Relaxed structures from a DFT study of Hf on Rh's site at the 1/2⟨110⟩ 60° dislocation in Rh (Fm-3m)

They can include metastable forms and reference structures, such as a clean host or a free molecule. Learned potentials proposed many of the starting structures, and made any amorphous part.

The defect in the dipole's cell (HfRh629), relaxed in PBEsol with the first 429 atoms held:
630
Lattice="40.6923 0 -0.6684 1.2043 26.2167 0.6924 0 0 8.0214" pbc="T T T"
Rh 19.523 1.009 -0.283
Rh 21.156 3.115 -0.21
Rh 19.806 7.525 -0.113
Rh 23.121 18.385 0.141
Rh 27.5 18.365 0.097
Rh 2.021 7.829 0.24
Rh 25.531 20.588 0.215
Rh 30.449 20.615 0.274
Rh 27.092 22.721 0.34
Rh 22.22 22.829 0.285
Rh 23.88 24.935 0.37
Rh 31.973 22.773 0.484
Rh 35.343 20.712 0.672
Rh 36.815 22.917 0.705
Rh 2.701 1.299 0.774
Rh 40.088 20.876 0.786
Rh 41.566 23.092 0.764
Rh 7.524 1.367 0.937
Rh 4.237 3.482 0.891
Rh 40.325 14.306 0.942
Rh 38.699 18.637 0.91
Rh 17.13 1.117 1.041
Rh 12.33 1.321 1.006
Rh 9.119 3.534 1.036
Rh 37.264 16.377 1.008
Rh 21.91 0.917 1.071
Rh 18.78 3.206 1.115
Rh 13.991 3.427 1.091
Rh 5.761 5.64 1.101
Rh 34.191 18.426 1.138
Rh 20.435 5.313 1.179
Rh 15.682 5.508 1.171
Rh 10.679 5.668 1.161
Rh 17.535 7.624 1.223
Rh 13.092 7.872 1.235
Rh 8.712 7.89 1.279
Rh 19.139 9.757 1.275
Rh 14.644 9.988 1.295
Rh 10.167 10.113 1.344
Rh 20.701 11.896 1.32
Rh 16.198 12.118 1.341
Rh 4.257 7.856 1.431
Rh 5.706 10.07 1.444
Rh 7.198 12.293 1.428
Rh 11.697 12.292 1.371
Rh 22.263 14.033 1.359
Rh 17.765 14.255 1.383
Rh 13.247 14.443 1.402
Rh 8.709 14.504 1.432
Rh 23.808 16.174 1.398
Rh 19.325 16.389 1.43
Rh 14.805 16.59 1.442
Rh 29.72 18.397 1.384
Rh 2.382 25.305 1.436
Rh 2.685 12.212 1.54
Rh 4.172 14.444 1.496
Rh 1.112 16.556 1.548
Rh 5.676 16.668 1.478
Rh 10.244 16.691 1.451
Rh 25.307 18.332 1.461
Rh 20.916 18.511 1.486
Rh 16.405 18.732 1.489
Rh 2.59 18.792 1.498
Rh 7.199 18.879 1.478
Rh 11.812 18.861 1.483
Rh 22.987 20.644 1.546
Rh 18.137 20.854 1.539
Rh 4.077 21.012 1.474
Rh 13.427 21.012 1.526
Rh 8.749 21.069 1.501
Rh 5.6 23.218 1.488
Rh 7.151 25.407 1.544
Rh 1.209 9.975 1.613
Rh 28.017 20.592 1.568
Rh 24.642 22.739 1.644
Rh 19.818 22.943 1.608
Rh 15.054 23.141 1.586
Rh 10.326 23.24 1.551
Rh 11.919 25.398 1.622
Rh 32.883 20.661 1.745
Rh 29.538 22.744 1.726
Rh 26.279 24.889 1.735
Rh 21.478 25.03 1.687
Rh 16.687 25.248 1.658
Rh 34.413 22.821 1.972
Rh 0.304 1.219 2.051
Rh 1.797 3.434 2.077
Rh 37.731 20.793 2.1
Rh 39.194 23.009 2.075
Rh 40.692 25.222 2.07
Rh 5.11 1.342 2.204
Rh 40.986 18.722 2.196
Rh 9.931 1.367 2.315
Rh 6.673 3.512 2.323
Rh 3.327 5.594 2.303
Rh 41.111 12.137 2.288
Rh 39.531 16.474 2.272
Rh 36.434 18.532 2.334
Rh 19.523 1.009 2.391
Rh 14.732 1.227 2.363
Rh 16.392 3.313 2.441
Rh 11.568 3.517 2.406
Rh 21.156 3.115 2.464
Rh 18.073 5.403 2.511
Rh 13.223 5.612 2.504
Rh 8.193 5.663 2.482
Rh 19.806 7.525 2.561
Rh 15.296 7.746 2.563
Rh 10.905 7.923 2.589
Rh 16.886 9.868 2.619
Rh 31.955 18.4 2.62
Rh 6.492 7.859 2.666
Rh 7.936 10.096 2.723
Rh 12.404 10.082 2.652
Rh 18.446 12.002 2.666
Rh 13.949 12.223 2.691
Rh 9.446 12.31 2.731
Rh 20.013 14.139 2.709
Rh 15.511 14.36 2.73
Rh 4.946 12.263 2.812
Rh 6.442 14.485 2.795
Rh 10.978 14.492 2.751
Rh 21.568 16.268 2.755
Rh 17.072 16.499 2.775
Rh 3.393 16.621 2.843
Rh 7.96 16.694 2.798
Rh 12.528 16.655 2.783
Rh 23.121 18.385 2.815
Rh 27.5 18.365 2.771
Rh 18.676 18.633 2.826
Rh 4.893 18.845 2.82
Rh 14.114 18.809 2.823
Rh 9.506 18.885 2.816
Rh 1.739 20.95 2.801
Rh 6.413 21.054 2.822
Rh 3.238 23.165 2.794
Rh 4.764 25.371 2.82
Rh 2.021 7.829 2.913
Rh 3.464 10.04 2.855
Rh 1.901 14.385 2.884
Rh 25.531 20.588 2.889
Rh 30.449 20.615 2.948
Rh 20.527 20.749 2.879
Rh 15.775 20.943 2.871
Rh 11.086 21.055 2.852
Rh 17.43 23.051 2.935
Rh 7.963 23.243 2.859
Rh 12.687 23.206 2.908
Rh 9.538 25.418 2.928
Rh 27.092 22.721 3.014
Rh 22.22 22.829 2.959
Rh 23.88 24.935 3.044
Rh 19.08 25.14 3.009
Rh 14.3 25.339 2.979
Rh 31.973 22.773 3.157
Rh 35.343 20.712 3.346
Rh 2.701 1.299 3.447
Rh 36.815 22.917 3.379
Rh 41.566 23.092 3.438
Rh 40.088 20.876 3.459
Rh 7.524 1.367 3.611
Rh 4.237 3.482 3.565
Rh 40.325 14.306 3.616
Rh 38.699 18.637 3.584
Rh 21.91 0.917 3.744
Rh 17.13 1.117 3.714
Rh 12.33 1.321 3.679
Rh 9.119 3.534 3.71
Rh 37.264 16.377 3.682
Rh 18.78 3.206 3.788
Rh 13.991 3.427 3.765
Rh 15.682 5.508 3.845
Rh 5.761 5.64 3.775
Rh 10.679 5.668 3.835
Rh 34.191 18.426 3.811
Rh 20.435 5.313 3.852
Rh 17.535 7.624 3.897
Rh 13.092 7.872 3.909
Rh 19.139 9.757 3.949
Rh 8.712 7.89 3.953
Rh 14.644 9.988 3.969
Rh 10.167 10.113 4.018
Rh 20.7 11.896 3.994
Rh 16.198 12.118 4.015
Rh 11.697 12.292 4.044
Rh 22.263 14.033 4.033
Rh 4.257 7.856 4.105
Rh 5.706 10.07 4.117
Rh 7.198 12.293 4.102
Rh 17.765 14.255 4.057
Rh 13.247 14.443 4.076
Rh 8.709 14.504 4.106
Rh 23.808 16.174 4.072
Rh 19.325 16.389 4.104
Rh 14.805 16.59 4.116
Rh 10.244 16.691 4.125
Rh 25.307 18.332 4.135
Rh 29.72 18.397 4.058
Rh 4.077 21.012 4.148
Rh 2.382 25.305 4.11
Rh 2.685 12.212 4.213
Rh 4.172 14.444 4.17
Rh 1.112 16.556 4.222
Rh 5.676 16.668 4.152
Rh 20.916 18.511 4.16
Rh 16.405 18.732 4.162
Rh 2.59 18.792 4.172
Rh 7.199 18.879 4.152
Rh 11.812 18.861 4.156
Rh 22.987 20.644 4.22
Rh 28.017 20.592 4.242
Rh 18.137 20.854 4.213
Rh 13.427 21.012 4.2
Rh 8.749 21.069 4.175
Rh 5.6 23.218 4.161
Rh 10.326 23.24 4.225
Rh 7.151 25.407 4.217
Rh 1.209 9.975 4.286
Rh 24.642 22.739 4.318
Rh 19.818 22.943 4.282
Rh 15.054 23.141 4.26
Rh 16.687 25.248 4.332
Rh 11.919 25.398 4.295
Rh 32.883 20.661 4.419
Rh 29.538 22.744 4.4
Rh 26.279 24.889 4.408
Rh 21.478 25.03 4.36
Rh 34.413 22.821 4.646
Rh 0.304 1.219 4.725
Rh 39.194 23.009 4.749
Rh 40.692 25.222 4.744
Rh 1.797 3.434 4.751
Rh 37.731 20.793 4.774
Rh 5.11 1.342 4.877
Rh 39.531 16.474 4.946
Rh 40.986 18.722 4.87
Rh 14.732 1.227 5.036
Rh 9.931 1.367 4.989
Rh 6.672 3.512 4.996
Rh 3.327 5.594 4.977
Rh 41.111 12.137 4.962
Rh 36.434 18.532 5.008
Rh 19.523 1.009 5.065
Rh 21.156 3.115 5.138
Rh 16.392 3.313 5.115
Rh 11.568 3.517 5.079
Rh 18.073 5.403 5.184
Rh 13.223 5.612 5.177
Rh 8.193 5.663 5.156
Rh 19.806 7.525 5.234
Rh 15.296 7.746 5.237
Rh 6.492 7.859 5.34
Rh 10.905 7.923 5.263
Rh 16.886 9.868 5.293
Rh 12.404 10.082 5.325
Rh 18.446 12.002 5.34
Rh 31.955 18.4 5.294
Rh 7.936 10.096 5.397
Rh 13.949 12.223 5.365
Rh 9.446 12.31 5.404
Rh 20.013 14.139 5.382
Rh 15.511 14.36 5.403
Rh 10.978 14.492 5.425
Rh 21.568 16.268 5.429
Rh 17.072 16.499 5.448
Rh 27.5 18.365 5.445
Rh 3.464 10.04 5.529
Rh 4.946 12.263 5.486
Rh 6.442 14.485 5.469
Rh 3.393 16.621 5.517
Rh 7.96 16.694 5.472
Rh 12.528 16.655 5.456
Rh 23.121 18.385 5.488
Rh 18.676 18.633 5.5
Rh 4.893 18.845 5.494
Rh 14.114 18.809 5.497
Rh 9.506 18.885 5.49
Rh 1.739 20.95 5.475
Rh 15.775 20.943 5.544
Rh 6.413 21.054 5.496
Rh 11.086 21.055 5.526
Rh 3.238 23.165 5.468
Rh 7.963 23.243 5.533
Rh 4.764 25.371 5.494
Rh 2.021 7.829 5.587
Rh 1.901 14.385 5.557
Rh 25.531 20.588 5.563
Rh 30.449 20.615 5.622
Rh 20.527 20.749 5.552
Rh 22.22 22.829 5.633
Rh 17.43 23.051 5.608
Rh 12.687 23.206 5.582
Rh 9.538 25.418 5.602
Rh 27.091 22.721 5.688
Rh 23.88 24.935 5.718
Rh 19.08 25.14 5.682
Rh 14.3 25.339 5.653
Rh 31.973 22.773 5.831
Rh 35.343 20.712 6.02
Rh 2.701 1.299 6.121
Rh 40.088 20.876 6.133
Rh 36.815 22.917 6.052
Rh 41.566 23.092 6.112
Rh 4.237 3.482 6.239
Rh 7.524 1.367 6.284
Rh 40.325 14.306 6.29
Rh 38.699 18.637 6.258
Rh 21.91 0.917 6.418
Rh 17.13 1.117 6.388
Rh 12.33 1.321 6.353
Rh 13.991 3.427 6.438
Rh 9.119 3.534 6.383
Rh 5.761 5.64 6.449
Rh 37.264 16.377 6.356
Rh 18.78 3.206 6.462
Rh 20.435 5.313 6.526
Rh 15.682 5.508 6.518
Rh 10.679 5.668 6.509
Rh 34.191 18.426 6.485
Rh 17.535 7.624 6.571
Rh 8.712 7.89 6.627
Rh 13.092 7.872 6.583
Rh 19.139 9.757 6.622
Rh 14.644 9.988 6.643
Rh 10.167 10.113 6.691
Rh 20.701 11.896 6.667
Rh 16.198 12.118 6.689
Rh 11.697 12.292 6.718
Rh 22.263 14.033 6.706
Rh 17.765 14.255 6.731
Rh 23.808 16.174 6.746
Rh 29.72 18.397 6.731
Rh 4.257 7.856 6.778
Rh 5.706 10.071 6.791
Rh 7.198 12.293 6.775
Rh 4.172 14.444 6.843
Rh 13.247 14.443 6.75
Rh 8.709 14.504 6.78
Rh 19.325 16.389 6.778
Rh 14.805 16.59 6.79
Rh 5.676 16.668 6.826
Rh 10.244 16.691 6.799
Rh 25.307 18.332 6.808
Rh 20.916 18.511 6.834
Rh 16.405 18.732 6.836
Rh 2.59 18.792 6.846
Rh 7.199 18.879 6.826
Rh 11.812 18.861 6.83
Rh 4.077 21.012 6.821
Rh 8.749 21.069 6.848
Rh 5.6 23.218 6.835
Rh 2.382 25.305 6.784
Rh 2.685 12.212 6.887
Rh 1.112 16.556 6.895
Rh 22.987 20.644 6.893
Rh 28.017 20.592 6.915
Rh 18.137 20.854 6.886
Rh 13.427 21.012 6.874
Rh 15.054 23.141 6.934
Rh 10.326 23.24 6.898
Rh 7.151 25.407 6.891
Rh 1.209 9.975 6.96
Rh 24.642 22.739 6.991
Rh 19.818 22.943 6.956
Rh 21.478 25.03 7.035
Rh 16.687 25.248 7.006
Rh 11.919 25.398 6.969
Rh 32.883 20.661 7.092
Rh 29.538 22.743 7.074
Rh 26.279 24.889 7.082
Rh 34.413 22.821 7.319
Rh 0.304 1.219 7.398
Rh 1.797 3.434 7.424
Rh 37.731 20.793 7.447
Rh 39.194 23.009 7.422
Rh 40.692 25.222 7.417
Rh 40.986 18.722 7.544
Rh 5.11 1.342 7.551
Rh 41.111 12.137 7.635
Rh 39.531 16.474 7.62
Rh 14.732 1.227 7.71
Rh 9.931 1.367 7.662
Rh 6.672 3.512 7.67
Rh 3.327 5.594 7.651
Rh 36.434 18.532 7.681
Rh 16.392 3.313 7.788
Rh 11.568 3.517 7.753
Rh 8.193 5.663 7.829
Rh 18.073 5.403 7.858
Rh 13.223 5.612 7.851
Rh 15.296 7.746 7.911
Rh 10.905 7.924 7.936
Rh 6.492 7.859 8.014
Rh 16.886 9.868 7.967
Rh 12.404 10.082 7.999
Rh 18.446 12.002 8.014
Rh 13.949 12.223 8.038
Rh 31.955 18.4 7.967
Rh 7.936 10.096 8.07
Rh 9.446 12.31 8.078
Rh 20.013 14.139 8.057
Rh 15.511 14.36 8.078
Rh 6.442 14.485 8.143
Rh 10.978 14.492 8.1
Rh 21.568 16.268 8.102
Rh 17.072 16.499 8.123
Rh 7.96 16.694 8.146
Rh 12.528 16.655 8.131
Rh 1.739 20.95 8.149
Rh 3.238 23.165 8.142
Rh 3.464 10.04 8.202
Rh 4.946 12.263 8.16
Rh 1.901 14.385 8.232
Rh 3.393 16.621 8.191
Rh 18.676 18.633 8.174
Rh 4.893 18.845 8.168
Rh 14.114 18.809 8.171
Rh 9.506 18.885 8.164
Rh 20.527 20.749 8.227
Rh 15.775 20.943 8.219
Rh 6.413 21.054 8.171
Rh 11.086 21.055 8.2
Rh 7.963 23.243 8.207
Rh 4.764 25.371 8.168
Rh 17.43 23.051 8.283
Rh 12.687 23.206 8.256
Rh 14.3 25.339 8.327
Rh 9.538 25.418 8.276
Rh 19.08 25.14 8.357
Rh 39.642 9.879 -0.3
Rh 29.058 0.842 -0.17
Rh 24.287 0.856 -0.247
Rh 25.878 3.013 -0.178
Rh 22.78 5.243 -0.15
Rh 38.214 7.618 -0.2
Rh 35.105 9.702 -0.173
Rh 36.584 11.951 -0.236
Rh 33.526 14.049 -0.165
Rh 33.833 0.94 -0.058
Rh 30.609 3.028 -0.112
Rh 35.339 3.16 -0.056
Rh 27.454 5.184 -0.126
Rh 32.146 5.211 -0.108
Rh 36.818 5.379 -0.078
Rh 24.388 7.395 -0.104
Rh 28.979 7.375 -0.112
Rh 33.651 7.464 -0.132
Rh 25.964 9.565 -0.075
Rh 30.525 9.618 -0.112
Rh 21.404 9.667 -0.066
Rh 27.501 11.753 -0.055
Rh 32.039 11.818 -0.12
Rh 38.602 1.123 0.007
Rh 40.091 3.337 0.003
Rh 22.963 11.814 -0.026
Rh 24.513 13.966 0.006
Rh 29.011 13.972 -0.048
Rh 26.045 16.143 0.033
Rh 28.684 24.886 0.438
Rh 33.509 24.952 0.602
Rh 0.869 5.543 0.703
Rh 38.303 25.129 0.701
Rh 40.473 7.723 1.048
Rh 38.847 12.045 1.03
Rh 26.67 0.835 1.121
Rh 23.52 3.049 1.141
Rh 37.376 9.781 1.109
Rh 35.794 14.119 1.095
Rh 31.447 0.881 1.229
Rh 28.221 2.984 1.187
Rh 25.121 5.2 1.197
Rh 29.775 5.172 1.228
Rh 34.468 5.306 1.248
Rh 22.093 7.448 1.227
Rh 26.693 7.37 1.234
Hf 31.314 7.404 1.232
Rh 35.929 7.535 1.185
Rh 32.833 9.661 1.206
Rh 34.325 11.899 1.164
Rh 31.266 13.994 1.238
Rh 32.747 16.217 1.196
Rh 36.214 1.031 1.312
Rh 32.975 3.079 1.256
Rh 37.711 3.245 1.306
Rh 39.176 5.461 1.282
Rh 23.681 9.602 1.267
Rh 28.253 9.558 1.251
Rh 25.232 11.765 1.299
Rh 29.766 11.781 1.256
Rh 26.763 13.947 1.32
Rh 28.274 16.163 1.328
Rh 31.099 24.911 1.845
Rh 35.907 25.032 1.999
Rh 24.287 0.856 2.427
Rh 39.642 9.879 2.373
Rh 36.585 11.951 2.441
Rh 38.06 14.213 2.351
Rh 35.004 16.282 2.438
Rh 29.059 0.843 2.506
Rh 25.877 3.013 2.5
Rh 22.781 5.243 2.523
Rh 27.453 5.183 2.55
Rh 38.214 7.618 2.47
Rh 35.106 9.703 2.502
Rh 33.526 14.049 2.513
Rh 33.832 0.94 2.612
Rh 30.61 3.028 2.563
Rh 35.338 3.16 2.616
Rh 32.146 5.212 2.588
Rh 36.818 5.378 2.594
Rh 24.388 7.395 2.565
Rh 28.978 7.375 2.585
Rh 33.652 7.464 2.562
Rh 25.964 9.565 2.598
Rh 30.524 9.616 2.583
Rh 21.404 9.667 2.607
Rh 22.963 11.814 2.647
Rh 27.501 11.752 2.617
Rh 32.039 11.818 2.556
Rh 29.011 13.971 2.622
Rh 30.506 16.188 2.607
Rh 38.602 1.123 2.68
Rh 40.091 3.337 2.677
Rh 24.513 13.966 2.68
Rh 26.044 16.143 2.707
Rh 28.684 24.886 3.112
Rh 33.509 24.952 3.276
Rh 0.869 5.543 3.376
Rh 38.303 25.129 3.375
Rh 40.472 7.723 3.724
Rh 38.848 12.045 3.705
Rh 26.672 0.836 3.795
Rh 23.52 3.048 3.815
Rh 37.38 9.784 3.782
Rh 34.31 11.87 3.838
Rh 35.794 14.118 3.769
Rh 31.445 0.877 3.902
Rh 28.247 3.012 3.862
Rh 32.988 3.061 3.943
Rh 25.116 5.197 3.871
Rh 29.802 5.207 3.897
Rh 34.476 5.301 3.927
Rh 22.094 7.448 3.902
Rh 26.671 7.372 3.921
Rh 31.317 7.41 3.902
Rh 35.949 7.532 3.87
Rh 23.679 9.603 3.94
Rh 28.246 9.565 3.931
Rh 32.814 9.627 3.876
Rh 29.759 11.802 3.942
Rh 31.267 14 3.912
Rh 32.747 16.218 3.87
Rh 36.216 1.029 3.984
Rh 37.713 3.244 3.978
Rh 39.178 5.46 3.954
Rh 25.231 11.766 3.971
Rh 26.762 13.948 3.993
Rh 28.275 16.161 4.002
Rh 31.099 24.91 4.519
Rh 35.907 25.033 4.674
Rh 39.644 9.879 5.047
Rh 38.059 14.212 5.025
Rh 24.289 0.858 5.101
Rh 38.211 7.617 5.147
Rh 36.58 11.949 5.113
Rh 35.003 16.28 5.112
Rh 29.059 0.847 5.179
Rh 25.883 3.015 5.172
Rh 30.614 3.037 5.236
Rh 22.778 5.243 5.197
Rh 27.46 5.189 5.222
Rh 24.391 7.396 5.241
Rh 29.005 7.38 5.247
Rh 33.627 7.46 5.227
Rh 30.53 9.593 5.246
Rh 35.099 9.697 5.175
Rh 32.037 11.81 5.228
Rh 33.527 14.044 5.184
Rh 33.831 0.944 5.288
Rh 35.348 3.158 5.291
Rh 32.139 5.238 5.25
Rh 36.825 5.373 5.269
Rh 25.959 9.572 5.273
Rh 21.404 9.668 5.281
Rh 22.963 11.814 5.321
Rh 27.494 11.755 5.292
Rh 29.011 13.969 5.297
Rh 30.506 16.191 5.281
Rh 38.603 1.123 5.354
Rh 40.091 3.337 5.351
Rh 24.513 13.965 5.354
Rh 26.043 16.143 5.381
Rh 28.685 24.887 5.786
Rh 33.51 24.95 5.95
Rh 38.304 25.13 6.049
Rh 0.87 5.543 6.05
Rh 40.473 7.723 6.395
Rh 38.847 12.045 6.378
Rh 35.794 14.119 6.441
Rh 26.671 0.836 6.467
Rh 23.52 3.048 6.489
Rh 28.247 3.012 6.538
Rh 25.116 5.197 6.545
Rh 35.948 7.533 6.52
Rh 37.379 9.784 6.456
Rh 34.31 11.871 6.515
Rh 32.748 16.218 6.543
Rh 31.445 0.877 6.576
Rh 32.987 3.06 6.592
Rh 29.802 5.207 6.58
Rh 34.477 5.302 6.591
Rh 39.179 5.46 6.631
Rh 22.094 7.448 6.573
Rh 26.672 7.371 6.571
Rh 31.317 7.41 6.581
Rh 23.679 9.603 6.616
Rh 28.246 9.564 6.594
Rh 32.814 9.628 6.559
Rh 25.231 11.765 6.648
Rh 29.76 11.803 6.593
Rh 31.267 14 6.585
Rh 36.216 1.029 6.66
Rh 37.713 3.244 6.655
Rh 26.762 13.948 6.669
Rh 28.275 16.162 6.674
Rh 31.098 24.91 7.192
Rh 35.907 25.032 7.345
Rh 38.06 14.213 7.698
Rh 35.003 16.282 7.785
Rh 30.506 16.188 7.955

The defect in the perfect supercell (HfRh242), relaxed in PBEsol with the first 39 atoms held:
243
Lattice="20.8401 0 1.3369 11.5778 19.6482 1.3369 0 0 8.0214" pbc="T T T"
Rh 6.947 6.549 1.337
Rh 8.49 8.733 1.337
Rh 7.719 4.366 2.674
Rh 9.262 6.549 2.674
Rh 6.175 8.733 2.674
Rh 10.806 8.733 2.674
Rh 24.699 8.733 2.674
Rh 16.981 10.916 2.674
Rh 21.612 10.916 2.674
Rh 18.525 13.099 2.674
Rh 20.068 15.282 2.674
Rh 6.947 6.549 4.011
Rh 8.49 8.733 4.011
Rh 19.296 10.916 4.011
Rh 20.84 13.099 4.011
Rh 7.719 4.366 5.348
Rh 9.262 6.549 5.348
Rh 6.175 8.733 5.348
Rh 10.806 8.733 5.348
Rh 24.699 8.733 5.348
Rh 16.981 10.916 5.348
Rh 21.612 10.916 5.348
Rh 18.525 13.099 5.348
Rh 20.068 15.282 5.348
Rh 6.947 6.549 6.685
Rh 8.49 8.733 6.685
Rh 19.296 10.916 6.685
Rh 20.84 13.099 6.685
Rh 7.719 4.366 8.021
Rh 9.262 6.549 8.021
Rh 6.175 8.733 8.021
Rh 10.806 8.733 8.021
Rh 24.699 8.733 8.021
Rh 16.981 10.916 8.021
Rh 21.612 10.916 8.021
Rh 18.525 13.099 8.021
Rh 20.068 15.282 8.021
Rh 19.296 10.916 9.358
Rh 20.84 13.099 9.358
Rh 0.033 0 0.011
Rh 2.347 0 1.349
Rh 6.947 0 1.338
Rh 11.569 -0.001 1.335
Rh 16.174 0.001 1.348
Rh 3.866 2.187 1.336
Rh 8.491 2.183 1.336
Rh 13.12 2.183 1.336
Rh 17.741 2.215 1.349
Rh 5.406 4.368 1.337
Rh 10.033 4.367 1.337
Rh 14.665 4.368 1.337
Rh 11.576 6.55 1.337
Rh 16.206 6.558 1.335
Rh 13.122 8.731 1.336
Rh 10.034 10.913 1.337
Rh 14.665 10.918 1.336
Rh 11.581 13.09 1.335
Rh 13.122 15.28 1.337
Rh 4.637 0 2.675
Rh 9.26 -0.001 2.675
Rh 13.86 0.001 2.686
Rh 18.525 0.001 2.671
Rh 1.545 2.181 2.673
Rh 6.18 2.185 2.673
Rh 10.802 2.185 2.673
Rh 15.432 2.186 2.679
Rh 20.064 2.178 2.669
Rh 3.088 4.367 2.674
Rh 12.347 4.369 2.672
Rh 16.968 4.397 2.686
Rh 21.612 4.367 2.673
Rh 4.632 6.55 2.674
Rh 13.89 6.553 2.673
Rh 18.525 6.557 2.673
Rh 23.157 6.551 2.674
Rh 15.436 8.735 2.675
Rh 20.069 8.736 2.674
Rh 7.718 10.913 2.675
Rh 12.351 10.914 2.675
Rh 26.242 10.913 2.674
Rh 9.26 13.091 2.674
Rh 13.897 13.096 2.673
Rh 23.153 13.097 2.674
Rh 27.787 13.093 2.676
Rh 10.817 15.252 2.686
Rh 15.44 15.281 2.673
Rh 24.693 15.279 2.676
Rh 29.33 15.275 2.675
Rh 30.884 17.434 2.686
Rh 12.354 17.462 2.679
Rh 16.984 17.463 2.673
Rh 21.609 17.464 2.674
Rh 26.235 17.462 2.675
Rh 2.349 -0.001 3.998
Rh 6.949 0.001 4.01
Rh 11.572 0 4.01
Rh 16.203 0.003 4.011
Rh 3.866 2.188 4.01
Rh 8.491 2.184 4.011
Rh 13.114 2.191 4.01
Rh 17.748 2.188 4.011
Rh 5.406 4.368 4.01
Rh 10.034 4.368 4.011
Rh 14.656 4.371 4.011
Rh 19.294 4.367 4.01
Rh 11.576 6.551 4.011
Rh 16.206 6.556 4.011
Rh 20.84 6.551 4.01
Rh 13.12 8.734 4.011
Rh 17.752 8.738 4.011
Rh 22.384 8.734 4.011
Rh 10.034 10.911 4.011
Rh 14.666 10.915 4.011
Rh 23.927 10.916 4.011
Rh 11.58 13.093 4.011
Rh 16.211 13.097 4.011
Rh 25.47 13.098 4.012
Rh 13.131 15.277 4.011
Rh 17.753 15.28 4.011
Rh 22.381 15.281 4.011
Rh 27.015 15.282 4.01
Rh 14.673 17.458 4.011
Rh 19.296 17.464 4.011
Rh 23.921 17.461 4.012
Rh 28.563 17.471 4.007
Rh 11.584 19.646 4.011
Rh 0.035 0 5.337
Rh 4.64 0.001 5.349
Rh 9.262 0 5.347
Rh 13.862 0.001 5.336
Rh 1.552 2.186 5.346
Rh 6.178 2.185 5.347
Rh 10.803 2.185 5.348
Rh 15.433 2.187 5.343
Rh 3.094 4.369 5.346
Rh 12.347 4.368 5.349
Rh 16.969 4.397 5.335
Rh 21.612 4.367 5.349
Rh 4.633 6.552 5.347
Rh 13.89 6.553 5.349
Rh 18.526 6.558 5.348
Rh 23.157 6.551 5.347
Rh 15.436 8.735 5.346
Rh 20.069 8.736 5.347
Rh 7.718 10.914 5.348
Rh 12.35 10.914 5.347
Rh 26.243 10.915 5.348
Rh 9.261 13.092 5.348
Rh 13.897 13.096 5.349
Rh 23.155 13.098 5.348
Rh 27.787 13.098 5.348
Rh 10.818 15.252 5.336
Rh 15.44 15.28 5.349
Rh 24.699 15.282 5.348
Rh 29.333 15.282 5.348
Rh 12.355 17.463 5.342
Rh 16.985 17.463 5.349
Rh 21.606 17.464 5.348
Rh 26.242 17.468 5.348
Rh 30.879 17.46 5.348
Rh 18.524 -0.001 5.35
Rh 20.064 2.177 5.351
Rh 2.327 0.001 6.684
Rh 6.947 0 6.685
Rh 11.57 0 6.687
Rh 16.176 0 6.674
Rh 3.861 2.185 6.684
Rh 8.49 2.182 6.684
Rh 13.121 2.183 6.684
Rh 17.743 2.215 6.672
Rh 5.405 4.368 6.684
Rh 10.032 4.367 6.685
Rh 14.665 4.368 6.685
Rh 19.297 4.374 6.684
Rh 11.577 6.55 6.685
Rh 16.206 6.559 6.686
Rh 20.84 6.556 6.682
Rh 13.122 8.731 6.686
Rh 17.753 8.736 6.685
Rh 22.385 8.736 6.684
Rh 10.034 10.913 6.685
Rh 14.665 10.918 6.686
Rh 23.928 10.916 6.685
Rh 11.581 13.091 6.687
Rh 16.21 13.099 6.685
Rh 25.47 13.098 6.684
Rh 13.122 15.281 6.685
Rh 17.754 15.281 6.685
Rh 22.381 15.28 6.684
Rh 27.015 15.282 6.686
Rh 14.667 17.465 6.685
Rh 19.296 17.466 6.685
Rh 23.921 17.461 6.685
Rh 28.562 17.471 6.69
Rh 4.639 0 8.02
Rh 9.262 0 8.021
Rh 13.882 -0.001 8.022
Hf 18.524 0 8.021
Rh 1.551 2.187 8.022
Rh 6.178 2.185 8.021
Rh 10.805 2.185 8.021
Rh 15.44 2.181 8.021
Rh 20.088 2.211 8.02
Rh 3.093 4.369 8.023
Rh 12.348 4.367 8.021
Rh 16.979 4.377 8.021
Rh 21.632 4.394 8.021
Rh 4.633 6.552 8.022
Rh 13.892 6.55 8.021
Rh 18.524 6.552 8.021
Rh 23.157 6.552 8.021
Rh 15.436 8.736 8.021
Rh 20.069 8.735 8.021
Rh 7.718 10.914 8.022
Rh 12.351 10.913 8.022
Rh 26.244 10.915 8.021
Rh 9.262 13.097 8.022
Rh 13.895 13.099 8.022
Rh 23.154 13.097 8.021
Rh 27.787 13.093 8.02
Rh 10.808 15.272 8.022
Rh 15.439 15.281 8.022
Rh 24.694 15.28 8.02
Rh 29.33 15.275 8.021
Rh 30.886 17.435 8.009
Rh 12.347 17.467 8.022
Rh 16.982 17.464 8.022
Rh 21.609 17.464 8.022
Rh 26.236 17.462 8.021
Rh 19.297 4.375 9.359
Rh 20.84 6.556 9.36
Rh 17.753 8.736 9.358
Rh 22.383 8.734 9.359
Rh 23.928 10.917 9.358
Rh 16.211 13.099 9.358
Rh 25.47 13.097 9.359
Rh 17.755 15.281 9.358
Rh 22.382 15.281 9.358
Rh 26.995 15.255 9.359
Rh 28.539 17.438 9.36
Rh 14.666 17.465 9.358
Rh 19.297 17.466 9.359
Rh 23.925 17.464 9.359
